Relaxed structures: P63/mmc Ta2AlC(0001) on Fm-3m BaO(100)

9 cells of Ta2AlC(0001) on 5 of BaO(100), with [1-100] along [001]; the film is strained by +3.8% and −0.1% in the plane and −1.3% along its normal. The learned potential PET-MAD placed the film on the substrate, for up to three pairs of terminations. DFT then relaxed up to 6 Å on each side of the interface, with the rest of the substrate held and the rest of the film rigid, and the same atoms of each slab alone.

The interface (18 Al, 35 Ba, 18 C, 35 O and 36 Ta atoms), relaxed in r2SCAN+rVV10:
142
Lattice="3.9007 3.9007 0 -11.702 7.8013 0 0 0 44.8" pbc="T T F"
Ba -3.901 3.9 6.839
Ba -0.001 3.899 6.839
Ba 3.9 3.899 6.839
Ba -7.802 7.8 6.839
Ba -3.901 7.8 6.839
O -1.955 1.942 6.977
O -5.856 5.843 6.977
O -1.955 5.843 6.977
O -9.757 9.743 6.977
O -5.856 9.743 6.977
O -3.908 3.905 9.511
O -0.007 3.905 9.511
O 3.893 3.905 9.511
O -7.809 7.806 9.511
O -3.908 7.806 9.511
Ba -1.947 1.954 9.569
Ba 1.953 1.954 9.569
Ba -5.848 5.855 9.569
Ba -1.947 5.855 9.569
Ba -5.848 9.755 9.569
Ba 0 0 12.349
O -1.95 1.95 12.349
O 1.95 1.95 12.349
Ba -3.901 3.901 12.349
Ba 0 3.901 12.349
O -5.851 5.851 12.349
O -1.95 5.851 12.349
Ba -7.801 7.801 12.349
Ba -3.901 7.801 12.349
O -5.851 9.752 12.349
O 0 0 15.107
Ba -1.95 1.95 15.107
Ba 1.95 1.95 15.107
O -3.901 3.901 15.107
O 0 3.901 15.107
Ba -5.851 5.851 15.107
Ba -1.95 5.851 15.107
O -7.801 7.801 15.107
O -3.901 7.801 15.107
Ba -5.851 9.752 15.107
Ba 0 0 17.865
O -1.95 1.95 17.865
O 1.95 1.95 17.865
Ba -3.901 3.901 17.865
Ba 0 3.901 17.865
O -5.851 5.851 17.865
O -1.95 5.851 17.865
Ba -7.801 7.801 17.865
Ba -3.901 7.801 17.865
O -5.851 9.752 17.865
Ba -5.852 5.849 20.453
Ba -1.965 1.962 20.604
O -3.822 3.823 20.576
Ba -1.967 5.849 20.578
O -3.869 7.839 20.581
O -7.88 7.885 20.578
Ba -9.742 9.738 20.601
Ba -5.853 9.735 20.577
O 0.014 0.012 20.715
O 0.004 3.919 20.724
O -5.648 6.05 22.841
Ba -4.169 4.06 23.373
Ba -7.637 7.529 23.375
Ba -3.938 7.773 23.421
Ba -0.041 3.88 23.546
Ba -7.82 11.657 23.54
O -1.804 5.676 24.026
O -6.025 9.895 24.025
O -2.384 2.351 24.086
O -9.349 9.312 24.085
Ta -1.855 5.648 26.036
Ta -6.054 9.851 26.039
Ta -2.547 2.478 26.061
Ta -9.228 9.153 26.059
Ta -0.433 0.443 26.49
Ta 0.441 3.468 26.489
Ta -4.786 4.801 26.451
Ta -6.903 6.916 26.453
Ta -3.915 7.79 26.476
C -4.355 2.982 27.432
C -8.722 7.349 27.436
C -1.372 3.887 27.47
C -7.817 10.331 27.469
C 0.877 1.708 27.586
C 1.706 4.781 27.584
C -6.529 5.175 27.622
C -3.458 6.035 27.586
C -5.67 8.247 27.586
Ta -3.037 4.273 28.722
Ta -0.066 5.21 28.716
Ta -10.396 7.737 28.718
Ta -7.432 8.668 28.722
Ta -0.923 2.146 28.778
Ta 2.143 2.98 28.776
Ta -8.302 5.627 28.773
Ta -5.229 6.475 28.826
Ta -2.177 7.302 28.772
Al -0.488 0.381 30.971
Al -2.655 2.548 30.971
Al 0.379 3.415 30.971
Al -4.822 4.715 30.971
Al -1.788 5.582 30.971
Al -6.989 6.882 30.971
Al -3.955 7.749 30.971
Al -9.156 9.05 30.971
Al -6.122 9.916 30.971
Ta -0.91 2.127 33.175
Ta 2.124 2.994 33.175
Ta -3.077 4.294 33.175
Ta -0.043 5.161 33.175
Ta -8.278 5.595 33.175
Ta -5.244 6.461 33.175
Ta -2.21 7.328 33.175
Ta -10.445 7.762 33.175
Ta -7.411 8.628 33.175
C 0.828 1.697 34.413
C -4.373 2.997 34.413
C -1.339 3.864 34.413
C 1.695 4.731 34.413
C -6.54 5.164 34.413
C -3.506 6.031 34.413
C -8.707 7.331 34.413
C -5.673 8.198 34.413
C -7.84 10.365 34.413
Ta -0.467 0.404 35.641
Ta -2.634 2.571 35.641
Ta 0.4 3.437 35.641
Ta -4.801 4.738 35.641
Ta -1.767 5.604 35.641
Ta -6.968 6.905 35.641
Ta -3.935 7.771 35.641
Ta -9.135 9.072 35.641
Ta -6.101 9.938 35.641
Al -0.892 2.138 37.841
Al 2.141 3.005 37.841
Al -3.059 4.305 37.841
Al -0.026 5.172 37.841
Al -8.26 5.605 37.841
Al -5.227 6.472 37.841
Al -2.193 7.339 37.841
Al -10.427 7.772 37.841
Al -7.394 8.639 37.841

The strained slab of P63/mmc Ta2AlC(0001) alone (18 Al, 18 C and 36 Ta atoms), relaxed in r2SCAN+rVV10:
72
Lattice="3.9007 3.9007 0 -11.702 7.8013 0 0 0 25.6" pbc="T T F"
Ta -0.399 0.344 7.059
Ta -2.566 2.511 7.059
Ta 0.467 3.377 7.059
Ta -4.733 4.678 7.059
Ta -1.7 5.544 7.059
Ta -6.901 6.845 7.059
Ta -3.867 7.712 7.059
Ta -9.068 9.012 7.059
Ta -6.034 9.879 7.059
C 0.898 1.638 8.229
C -4.303 2.939 8.229
C -1.269 3.805 8.229
C 1.765 4.672 8.229
C -6.47 5.106 8.229
C -3.436 5.973 8.229
C -8.637 7.273 8.229
C -5.603 8.14 8.229
C -7.77 10.307 8.229
Ta -0.84 2.066 9.481
Ta 2.194 2.932 9.481
Ta -3.007 4.233 9.481
Ta 0.027 5.099 9.481
Ta -8.208 5.533 9.481
Ta -5.174 6.4 9.481
Ta -2.14 7.266 9.481
Ta -10.375 7.7 9.481
Ta -7.341 8.567 9.481
Al -0.426 0.315 11.7
Al -2.593 2.482 11.7
Al 0.441 3.349 11.7
Al -4.76 4.649 11.7
Al -1.726 5.516 11.7
Al -6.927 6.816 11.7
Al -3.893 7.683 11.7
Al -9.094 8.983 11.7
Al -6.06 9.85 11.7
Ta -0.848 2.061 13.904
Ta 2.185 2.928 13.904
Ta -3.016 4.228 13.904
Ta 0.018 5.095 13.904
Ta -8.216 5.528 13.904
Ta -5.183 6.395 13.904
Ta -2.149 7.262 13.904
Ta -10.383 7.695 13.904
Ta -7.35 8.562 13.904
C 0.89 1.631 15.142
C -4.311 2.931 15.142
C -1.277 3.797 15.142
C 1.757 4.664 15.142
C -6.478 5.098 15.142
C -3.444 5.965 15.142
C -8.645 7.265 15.142
C -5.611 8.132 15.142
C -7.778 10.299 15.142
Ta -0.406 0.337 16.37
Ta -2.572 2.504 16.37
Ta 0.461 3.371 16.37
Ta -4.74 4.671 16.37
Ta -1.706 5.538 16.37
Ta -6.907 6.838 16.37
Ta -3.873 7.705 16.37
Ta -9.074 9.005 16.37
Ta -6.04 9.872 16.37
Al -0.831 2.072 18.57
Al 2.203 2.938 18.57
Al -2.998 4.239 18.57
Al 0.036 5.105 18.57
Al -8.199 5.539 18.57
Al -5.165 6.406 18.57
Al -2.131 7.272 18.57
Al -10.366 7.706 18.57
Al -7.332 8.573 18.57

The interface (18 Al, 35 Ba, 18 C, 35 O and 36 Ta atoms), relaxed in r2SCAN+rVV10:
142
Lattice="3.9007 3.9007 0 -11.702 7.8013 0 0 0 44.8" pbc="T T F"
Ba -3.901 3.9 6.615
Ba -0.001 3.899 6.615
Ba 3.9 3.899 6.615
Ba -7.802 7.8 6.615
Ba -3.901 7.8 6.615
O -1.955 1.942 6.754
O -5.856 5.843 6.754
O -1.955 5.843 6.754
O -9.757 9.743 6.754
O -5.856 9.743 6.754
Ba -1.947 1.954 9.345
Ba 1.953 1.954 9.345
O -3.908 3.905 9.287
O -0.007 3.905 9.287
O 3.893 3.905 9.287
Ba -5.848 5.855 9.345
Ba -1.947 5.855 9.345
O -7.809 7.806 9.287
O -3.908 7.806 9.287
Ba -5.848 9.755 9.345
Ba 0 0 12.125
O -1.95 1.95 12.125
O 1.95 1.95 12.125
Ba -3.901 3.901 12.125
Ba 0 3.901 12.125
O -5.851 5.851 12.125
O -1.95 5.851 12.125
Ba -7.801 7.801 12.125
Ba -3.901 7.801 12.125
O -5.851 9.752 12.125
O 0 0 14.883
Ba -1.95 1.95 14.883
Ba 1.95 1.95 14.883
O -3.901 3.901 14.883
O 0 3.901 14.883
Ba -5.851 5.851 14.883
Ba -1.95 5.851 14.883
O -7.801 7.801 14.883
O -3.901 7.801 14.883
Ba -5.851 9.752 14.883
Ba 0 0 17.642
O -1.95 1.95 17.642
O 1.95 1.95 17.642
Ba -3.901 3.901 17.642
Ba 0 3.901 17.642
O -5.851 5.851 17.642
O -1.95 5.851 17.642
Ba -7.801 7.801 17.642
Ba -3.901 7.801 17.642
O -5.851 9.752 17.642
Ba -1.945 1.954 20.402
Ba 1.956 1.954 20.403
Ba -5.846 5.854 20.402
Ba -1.946 5.855 20.403
Ba -5.846 9.755 20.403
O -3.896 3.902 20.459
O 0.008 3.907 20.458
O -11.693 7.808 20.458
O -7.798 7.803 20.459
O -3.89 7.81 20.458
O -1.914 1.987 22.974
O -5.799 5.898 22.973
O -1.928 5.866 22.976
O -9.71 9.785 22.975
O -5.834 9.768 22.975
Ba 0.006 0.006 23.147
Ba -3.896 3.904 23.144
Ba 0.008 3.903 23.146
Ba -7.794 7.802 23.143
Ba -3.896 7.805 23.149
Al -0.632 2.272 26.674
Al 2.34 3.196 26.675
Al -2.852 4.494 26.688
Al 0.237 5.293 26.686
Al -7.991 5.723 26.682
Al -4.994 6.635 26.669
Al -2.01 7.538 26.684
Al -10.247 7.972 26.688
Al -7.142 8.788 26.685
Ta 1.089 1.896 28.893
Ta -4.118 3.188 28.88
Ta -1.083 4.055 28.881
Ta 1.959 4.927 28.892
Ta -6.276 5.362 28.893
Ta -3.248 6.228 28.89
Ta -8.452 7.521 28.878
Ta -5.411 8.391 28.887
Ta -7.585 10.557 28.882
C -0.196 0.602 30.115
C -2.368 2.771 30.108
C 0.667 3.639 30.114
C -4.53 4.934 30.113
C -1.498 5.801 30.107
C -6.702 7.106 30.111
C -3.664 7.973 30.117
C -8.865 9.268 30.108
C -5.834 10.137 30.106
Ta -0.621 2.347 31.349
Ta 2.416 3.211 31.349
Ta -2.785 4.512 31.344
Ta 0.246 5.38 31.345
Ta -7.989 5.815 31.348
Ta -1.918 7.545 31.348
Ta -10.153 7.979 31.345
Ta -7.121 8.848 31.344
Ta -4.953 6.681 31.35
Al 1.131 1.933 33.539
Al -4.07 3.233 33.539
Al -1.036 4.1 33.539
Al 1.998 4.967 33.539
Al -6.237 5.4 33.539
Al -3.203 6.267 33.539
Al -8.404 7.567 33.539
Al -5.37 8.434 33.539
Al -7.537 10.601 33.539
Ta -0.613 2.354 35.735
Ta 2.421 3.221 35.735
Ta -2.78 4.521 35.735
Ta 0.254 5.388 35.735
Ta -7.981 5.821 35.735
Ta -4.947 6.688 35.735
Ta -1.913 7.555 35.735
Ta -10.148 7.988 35.735
Ta -7.114 8.855 35.735
C -0.186 0.613 36.95
C -2.353 2.78 36.95
C 0.681 3.646 36.95
C -4.52 4.947 36.95
C -1.486 5.813 36.95
C -6.687 7.114 36.95
C -3.653 7.98 36.95
C -8.854 9.281 36.95
C -5.82 10.148 36.95
Ta 1.113 1.911 38.205
Ta -4.088 3.211 38.205
Ta -1.054 4.078 38.205
Ta 1.98 4.945 38.205
Ta -6.255 5.378 38.205
Ta -3.221 6.245 38.205
Ta -8.422 7.545 38.205
Ta -5.388 8.412 38.205
Ta -7.555 10.579 38.205

The strained slab of P63/mmc Ta2AlC(0001) alone (18 Al, 18 C and 36 Ta atoms), relaxed in r2SCAN+rVV10:
72
Lattice="3.9007 3.9007 0 -11.702 7.8013 0 0 0 25.6" pbc="T T F"
Al -0.655 2.312 7.051
Al 2.379 3.178 7.051
Al -2.823 4.479 7.051
Al 0.211 5.346 7.051
Al -8.023 5.779 7.051
Al -4.989 6.648 7.05
Al -1.956 7.513 7.051
Al -10.19 7.946 7.051
Al -7.156 8.813 7.051
Ta 1.084 1.891 9.249
Ta -4.117 3.191 9.249
Ta -1.083 4.058 9.249
Ta 1.951 4.925 9.248
Ta -6.284 5.358 9.249
Ta -3.25 6.225 9.249
Ta -8.451 7.525 9.249
Ta -5.417 8.392 9.249
Ta -7.584 10.559 9.249
C -0.204 0.601 10.477
C -2.371 2.768 10.477
C 0.663 3.635 10.477
C -4.538 4.935 10.477
C -1.504 5.802 10.477
C -6.705 7.102 10.477
C -3.671 7.969 10.477
C -8.872 9.269 10.477
C -5.838 10.136 10.477
Ta -0.627 2.343 11.712
Ta 2.407 3.21 11.712
Ta -2.794 4.51 11.712
Ta 0.24 5.377 11.712
Ta -7.995 5.81 11.712
Ta -4.961 6.677 11.712
Ta -1.927 7.544 11.712
Ta -10.162 7.977 11.712
Ta -7.128 8.844 11.712
Al 1.119 1.926 13.904
Al -4.082 3.226 13.904
Al -1.048 4.093 13.904
Al 1.986 4.96 13.904
Al -6.249 5.393 13.904
Al -3.215 6.26 13.904
Al -8.416 7.56 13.904
Al -5.382 8.427 13.904
Al -7.549 10.594 13.904
Ta -0.626 2.346 16.101
Ta 2.408 3.213 16.101
Ta -2.793 4.514 16.101
Ta 0.241 5.38 16.101
Ta -7.993 5.814 16.101
Ta -4.96 6.681 16.101
Ta -1.926 7.547 16.101
Ta -10.161 7.981 16.101
Ta -7.127 8.848 16.101
C -0.198 0.605 17.315
C -2.365 2.772 17.315
C 0.668 3.639 17.315
C -4.532 4.939 17.315
C -1.499 5.806 17.315
C -6.7 7.106 17.315
C -3.666 7.973 17.315
C -8.867 9.273 17.315
C -5.833 10.14 17.315
Ta 1.1 1.904 18.57
Ta -4.101 3.204 18.57
Ta -1.067 4.071 18.57
Ta 1.967 4.938 18.57
Ta -6.268 5.371 18.57
Ta -3.234 6.238 18.57
Ta -8.435 7.538 18.57
Ta -5.401 8.405 18.57
Ta -7.568 10.572 18.57
